Relaxed structures from a DFT study of the gas-phase ligand exchange Mo(N(CH3)2)4 + SiH2Cl2 → Mo(N(CH3)2)3Cl + SiH2ClN(CH3)2

They can include metastable forms and fragments. Learned potentials proposed many of the starting structures.

A free molecule (2 C, 1 Cl, 8 H, 1 N and 1 Si atoms, singlet), relaxed in ωB97X-D3(BJ):
13
pbc="F F F"
C 1.081 0.011 1.023
H 1.556 0.999 0.871
H 0.638 -0.003 2.03
H 1.873 -0.757 0.99
N 0.065 -0.266 0.021
C 0.573 -0.292 -1.341
H 1.35 -1.069 -1.447
H -0.237 -0.527 -2.048
H 1.017 0.677 -1.638
Si -1.571 0.071 0.328
H -1.888 -0.306 1.721
H -2.404 -0.621 -0.678
Cl -2.053 2.083 0.167

The products' complex (8 C, 2 Cl, 26 H, 1 Mo, 4 N and 1 Si atoms, singlet), relaxed in ωB97X-D3(BJ):
42
pbc="F F F"
Mo 0.107 -0.098 0.728
C 0.261 -2.299 -1.187
H 1.146 -2.483 -0.557
H 0.497 -2.682 -2.194
H -0.58 -2.877 -0.774
N -0.056 -0.865 -1.229
C -1.351 -0.684 -1.894
H -1.282 -0.965 -2.96
H -2.124 -1.311 -1.423
H -1.665 0.365 -1.836
C 2.389 1.972 -0.211
H 3.357 2.2 -0.682
H 2.462 2.119 0.876
H 1.652 2.67 -0.621
N 1.99 0.576 -0.48
C 3.163 -0.29 -0.215
H 2.888 -1.35 -0.296
H 3.534 -0.11 0.802
H 3.965 -0.082 -0.943
C -2.741 -1.08 1.26
H -3.22 -1.07 2.256
H -2.992 -0.145 0.742
H -3.181 -1.922 0.693
N -1.301 -1.218 1.387
C -0.928 -2.474 2.022
H -1.364 -3.348 1.504
H 0.168 -2.585 2.041
H -1.274 -2.493 3.072
C -1.591 1.877 2.002
H -2.639 2.136 1.767
H -1.124 2.752 2.486
H -1.576 1.045 2.716
N -0.851 1.523 0.789
C -0.889 2.622 -0.165
H -1.938 2.875 -0.403
H -0.385 2.345 -1.097
H -0.413 3.53 0.249
Cl 2.901 1.378 -3.227
Si 1.358 0.236 -2.132
H 1.798 -1.005 -2.814
H 0.292 1.132 -2.615
Cl 1.539 0.082 2.563

An intermediate (8 C, 2 Cl, 26 H, 1 Mo, 4 N and 1 Si atoms, singlet), relaxed in ωB97X-D3(BJ):
42
pbc="F F F"
Mo 0.034 -0.184 -0.271
C -2.154 -1.447 -1.708
H -2.537 -1.312 -0.684
H -2.279 -2.515 -1.969
H -2.796 -0.852 -2.387
N -0.764 -1.04 -1.796
C -0.192 -1.191 -3.114
H -0.299 -2.232 -3.475
H -0.683 -0.524 -3.848
H 0.878 -0.945 -3.096
C 2.537 -0.251 1.275
H 3.015 0.695 1.589
H 3.317 -1.033 1.252
H 1.784 -0.531 2.022
N 1.92 -0.101 -0.042
C 2.914 0.236 -1.052
H 2.472 0.217 -2.054
H 3.743 -0.494 -1.02
H 3.332 1.243 -0.879
C 0.316 -2.823 1.013
H -0.343 -3.623 0.622
H 1.201 -2.765 0.363
H 0.65 -3.131 2.023
N -0.368 -1.539 1.045
C -1.5 -1.576 1.948
H -1.185 -1.676 3.006
H -2.1 -0.66 1.86
H -2.167 -2.433 1.725
C -2.065 1.812 0.147
H -2.459 2.794 0.464
H -2.708 1.029 0.584
H -2.131 1.754 -0.949
N -0.668 1.653 0.578
C -0.585 1.786 2.038
H -0.798 2.827 2.345
H 0.426 1.529 2.382
H -1.305 1.127 2.543
Cl 1.745 4.526 -1.165
Si 0.482 3.05 -0.196
H -0.559 4.055 0.14
H 1.544 2.644 0.747
Cl 0.333 1.899 -2.003
